Relaxed structures from a DFT study of these cases:
- the C-P pair (interstitial C and P on Cu's site) in Cu (Fm-3m); 108-site supercell
- interstitial C in Cu (Fm-3m); 108-site supercell
- P on Cu's site in Cu (Fm-3m); 108-site supercell

They can include metastable forms, forms that only their symmetry keeps from distorting, and reference structures, such as a clean host or a free molecule. Many lattices were held, and may come from another functional. Learned potentials proposed many of the starting structures, and made any amorphous part.

A supercell with interstitial C and P in place of Cu (1 C, 107 Cu and 1 P atoms), relaxed in r2SCAN:
109
Lattice="0 0 10.7158 10.7158 0 0 0 10.7158 0" pbc="T T T"
Cu 5.358 1.768 -0.001
Cu 3.618 3.572 -0.001
Cu 7.098 3.572 -0.001
Cu 5.358 5.376 -0.001
Cu 0 7.19 -0.001
Cu 3.579 7.151 -0.001
Cu 7.136 7.151 -0.001
Cu 1.804 8.93 -0.001
Cu 5.358 8.93 0
Cu 8.912 8.93 -0.001
Cu 0 10.67 -0.001
Cu 3.579 10.708 -0.001
Cu 7.136 10.708 -0.001
C 0 3.572 1.22
Cu 3.586 1.772 1.79
Cu 7.13 1.772 1.79
Cu 5.358 3.572 1.8
Cu 3.586 5.372 1.79
Cu 7.13 5.372 1.79
Cu 1.8 7.158 1.79
Cu 5.358 7.154 1.789
Cu 8.916 7.158 1.79
Cu 0 8.93 1.8
Cu 3.582 8.93 1.789
Cu 7.134 8.93 1.789
Cu 1.8 10.702 1.79
Cu 5.358 10.706 1.789
Cu 8.916 10.702 1.79
Cu 0 1.704 1.851
Cu 1.868 3.572 1.851
Cu 8.848 3.572 1.851
Cu 0 5.44 1.851
Cu 1.817 1.755 3.603
Cu 5.358 1.769 3.579
Cu 8.899 1.755 3.603
Cu 0 3.572 3.615
Cu 3.605 3.572 3.595
Cu 7.111 3.572 3.595
Cu 1.817 5.389 3.603
Cu 5.358 5.375 3.579
Cu 8.899 5.389 3.603
Cu 0 7.176 3.595
Cu 3.586 7.157 3.575
Cu 7.13 7.157 3.575
Cu 1.803 8.93 3.579
Cu 5.358 8.93 3.576
Cu 8.913 8.93 3.579
Cu 0 10.683 3.595
Cu 3.586 10.702 3.575
Cu 7.13 10.702 3.575
Cu 0 1.767 5.347
Cu 1.805 3.572 5.347
Cu 8.911 3.572 5.347
Cu 0 5.377 5.347
Cu 3.591 1.77 5.361
Cu 7.124 1.77 5.361
Cu 5.358 3.572 5.368
Cu 3.591 5.374 5.361
Cu 7.124 5.374 5.361
Cu 1.802 7.163 5.361
Cu 5.358 7.157 5.361
Cu 8.914 7.163 5.361
Cu 0 8.93 5.368
Cu 3.585 8.93 5.361
Cu 7.131 8.93 5.361
Cu 1.802 10.696 5.361
Cu 5.358 10.703 5.361
Cu 8.914 10.696 5.361
Cu 1.801 1.771 7.12
Cu 5.358 1.775 7.139
Cu 8.914 1.771 7.12
Cu 0 3.572 7.075
Cu 3.584 3.572 7.123
Cu 7.131 3.572 7.123
Cu 1.801 5.373 7.12
Cu 5.358 5.369 7.139
Cu 8.914 5.373 7.12
Cu 0 7.156 7.123
Cu 3.582 7.154 7.142
Cu 7.133 7.154 7.142
Cu 1.797 8.93 7.139
Cu 5.358 8.93 7.141
Cu 8.919 8.93 7.139
Cu 0 10.703 7.123
Cu 3.582 10.705 7.142
Cu 7.133 10.705 7.142
Cu 0 1.714 8.883
Cu 3.588 1.77 8.922
Cu 7.128 1.77 8.922
Cu 1.858 3.572 8.883
Cu 5.358 3.572 8.907
Cu 8.858 3.572 8.883
Cu 0 5.43 8.883
Cu 3.588 5.374 8.922
Cu 7.128 5.374 8.922
Cu 1.802 7.16 8.922
Cu 5.358 7.154 8.927
Cu 8.914 7.16 8.922
Cu 0 8.93 8.907
Cu 3.582 8.93 8.927
Cu 7.134 8.93 8.927
Cu 1.802 10.7 8.922
Cu 5.358 10.706 8.927
Cu 8.914 10.7 8.922
P 0 3.572 10.182
Cu 1.8 1.772 10.704
Cu 8.916 1.772 10.704
Cu 1.8 5.372 10.704
Cu 8.916 5.372 10.704

A supercell with interstitial C and P in place of Cu (1 C, 107 Cu and 1 P atoms), relaxed in r2SCAN:
109
Lattice="0 0 10.7158 10.7158 0 0 0 10.7158 0" pbc="T T T"
Cu 10.715 1.638 1.787
Cu 3.593 1.769 1.788
Cu 7.11 1.759 1.787
C 10.674 3.53 1.827
Cu 1.883 3.564 1.794
Cu 5.355 3.572 1.786
Cu 8.782 3.571 1.787
Cu 3.587 5.374 1.784
Cu 7.109 5.38 1.799
Cu 10.708 5.455 1.794
Cu 1.802 7.159 1.784
Cu 5.355 7.157 1.786
Cu 8.913 7.165 1.788
Cu 0 8.927 1.786
Cu 3.585 8.927 1.786
Cu 7.132 8.929 1.789
Cu 1.808 10.681 1.799
Cu 5.357 10.704 1.789
Cu 8.902 10.682 1.787
Cu 1.807 1.757 3.601
Cu 5.359 1.772 3.585
Cu 8.912 1.768 3.59
Cu 3.593 3.57 3.589
Cu 7.11 3.571 3.599
Cu 1.803 5.375 3.622
Cu 5.353 5.373 3.584
Cu 8.901 5.379 3.601
Cu 3.582 7.154 3.576
Cu 7.136 7.156 3.579
Cu 10.714 7.165 3.589
Cu 1.801 8.925 3.584
Cu 5.363 8.935 3.58
Cu 8.916 8.931 3.585
Cu 3.584 10.708 3.579
Cu 7.14 10.712 3.578
Cu 10.715 10.682 3.599
Cu 10.715 3.571 3.72
Cu 3.584 1.779 5.365
Cu 7.14 1.78 5.362
Cu 10.715 1.759 5.392
Cu 1.808 3.559 5.393
Cu 5.357 3.569 5.369
Cu 8.902 3.571 5.392
Cu 3.591 5.367 5.367
Cu 7.134 5.365 5.367
Cu 10.703 5.38 5.393
Cu 1.795 7.163 5.367
Cu 5.366 7.157 5.359
Cu 8.923 7.156 5.365
Cu 3.585 8.937 5.359
Cu 7.142 8.937 5.36
Cu 10.713 8.929 5.369
Cu 1.794 10.706 5.367
Cu 5.365 10.714 5.36
Cu 8.924 10.712 5.362
Cu 1.801 1.774 7.149
Cu 5.363 1.777 7.139
Cu 8.916 1.772 7.143
Cu 0 3.572 7.147
Cu 3.585 3.572 7.147
Cu 7.132 3.569 7.145
Cu 1.8 5.372 7.114
Cu 5.365 5.369 7.137
Cu 8.918 5.373 7.149
Cu 0 7.157 7.147
Cu 3.592 7.164 7.132
Cu 7.143 7.157 7.136
Cu 1.797 8.937 7.137
Cu 5.368 8.94 7.134
Cu 8.921 8.935 7.139
Cu 3.585 10.715 7.136
Cu 7.142 10.714 7.137
Cu 10.713 10.704 7.145
Cu 3.582 1.782 8.92
Cu 7.136 1.779 8.917
Cu 10.714 1.769 8.908
Cu 1.802 3.574 8.915
Cu 5.355 3.572 8.917
Cu 8.913 3.57 8.908
Cu 0.002 5.374 8.915
Cu 3.602 5.375 8.9
Cu 7.134 5.367 8.91
Cu 1.803 7.174 8.9
Cu 5.37 7.164 8.91
Cu 8.926 7.154 8.92
Cu 0 8.927 8.917
Cu 3.592 8.942 8.91
Cu 7.143 8.937 8.917
Cu 1.795 10.706 8.91
Cu 5.366 10.715 8.917
Cu 8.923 10.708 8.917
Cu 10.708 3.564 10.619
P 1.903 5.475 10.598
Cu 1.803 1.735 10.699
Cu 5.353 1.774 10.701
Cu 8.901 1.757 10.695
Cu 3.587 3.574 10.7
Cu 7.109 3.559 10.694
Cu 5.388 5.372 10.702
Cu 8.879 5.375 10.699
Cu 0.002 7.159 10.7
Cu 3.602 7.174 10.698
Cu 7.134 7.163 10.706
Cu 5.365 8.937 10.705
Cu 8.918 8.925 10.701
Cu 1.8 8.96 10.702
Cu 3.591 10.706 10.706
Cu 7.134 10.706 10.708
Cu 10.703 10.681 10.694

A supercell with interstitial C and P in place of Cu (1 C, 107 Cu and 1 P atoms), relaxed in r2SCAN:
109
Lattice="0 0 10.7158 10.7158 0 0 0 10.7158 0" pbc="T T T"
Cu 0 5.496 1.746
Cu 0 1.669 1.791
Cu 3.6 1.766 1.789
Cu 7.116 1.766 1.789
C 0 3.578 1.788
Cu 1.906 3.576 1.785
Cu 5.358 3.567 1.79
Cu 8.81 3.576 1.785
Cu 3.602 5.377 1.789
Cu 7.114 5.377 1.789
Cu 1.82 7.176 1.797
Cu 5.358 7.158 1.8
Cu 8.896 7.176 1.797
Cu 0 8.941 1.79
Cu 3.586 8.936 1.79
Cu 7.13 8.936 1.79
Cu 1.807 10.692 1.79
Cu 5.358 10.709 1.79
Cu 8.909 10.692 1.79
Cu 1.813 1.765 3.595
Cu 5.358 1.776 3.589
Cu 8.903 1.765 3.595
Cu 3.597 3.571 3.594
Cu 7.119 3.571 3.594
Cu 1.806 5.38 3.588
Cu 5.358 5.366 3.591
Cu 8.91 5.38 3.588
Cu 0 7.168 3.612
Cu 3.585 7.152 3.585
Cu 7.131 7.152 3.585
Cu 1.803 8.935 3.586
Cu 5.358 8.935 3.586
Cu 8.913 8.935 3.586
Cu 0 10.692 3.592
Cu 3.585 10.714 3.583
Cu 7.131 10.714 3.583
Cu 0 3.562 3.692
Cu 0 1.762 5.388
Cu 3.584 1.782 5.367
Cu 7.132 1.782 5.367
Cu 1.807 3.57 5.381
Cu 5.358 3.57 5.369
Cu 8.909 3.57 5.381
Cu 0 5.367 5.383
Cu 3.581 5.361 5.367
Cu 7.135 5.361 5.367
Cu 1.804 7.152 5.365
Cu 5.358 7.152 5.369
Cu 8.912 7.152 5.365
Cu 0 8.939 5.368
Cu 3.581 8.933 5.368
Cu 7.135 8.933 5.368
Cu 1.796 10.711 5.367
Cu 5.358 10.712 5.366
Cu 8.92 10.711 5.367
Cu 1.803 1.774 7.138
Cu 5.358 1.778 7.139
Cu 8.913 1.774 7.138
Cu 0 3.571 7.142
Cu 3.585 3.569 7.141
Cu 7.131 3.569 7.141
Cu 1.8 5.368 7.144
Cu 5.358 5.363 7.142
Cu 8.916 5.368 7.144
Cu 0 7.154 7.115
Cu 3.578 7.151 7.145
Cu 7.138 7.151 7.145
Cu 1.794 8.929 7.145
Cu 5.358 8.933 7.142
Cu 8.922 8.929 7.145
Cu 0 10.698 7.146
Cu 3.582 10.711 7.141
Cu 7.134 10.711 7.141
Cu 0 1.763 8.888
Cu 3.585 1.779 8.916
Cu 7.131 1.779 8.916
Cu 1.81 3.572 8.902
Cu 5.358 3.567 8.914
Cu 8.906 3.572 8.902
Cu 0 5.372 8.903
Cu 3.583 5.363 8.918
Cu 7.133 5.363 8.918
Cu 1.796 7.149 8.922
Cu 8.92 7.149 8.922
Cu 5.358 7.152 8.912
Cu 0 8.926 8.919
Cu 3.578 8.931 8.922
Cu 7.138 8.931 8.922
Cu 1.798 10.706 8.916
Cu 5.358 10.711 8.919
Cu 8.918 10.706 8.916
Cu 0 3.537 10.595
Cu 0 0.012 10.693
Cu 1.822 1.761 10.691
Cu 5.358 1.77 10.703
Cu 8.893 1.761 10.691
Cu 3.601 3.568 10.694
Cu 7.115 3.568 10.694
Cu 1.821 5.373 10.692
Cu 5.358 5.36 10.704
Cu 8.895 5.373 10.692
P 0 7.186 10.693
Cu 3.609 7.154 10.711
Cu 7.106 7.154 10.711
Cu 1.796 8.932 10.706
Cu 5.358 8.942 10.709
Cu 8.92 8.932 10.706
Cu 3.579 10.705 10.708
Cu 7.137 10.705 10.708
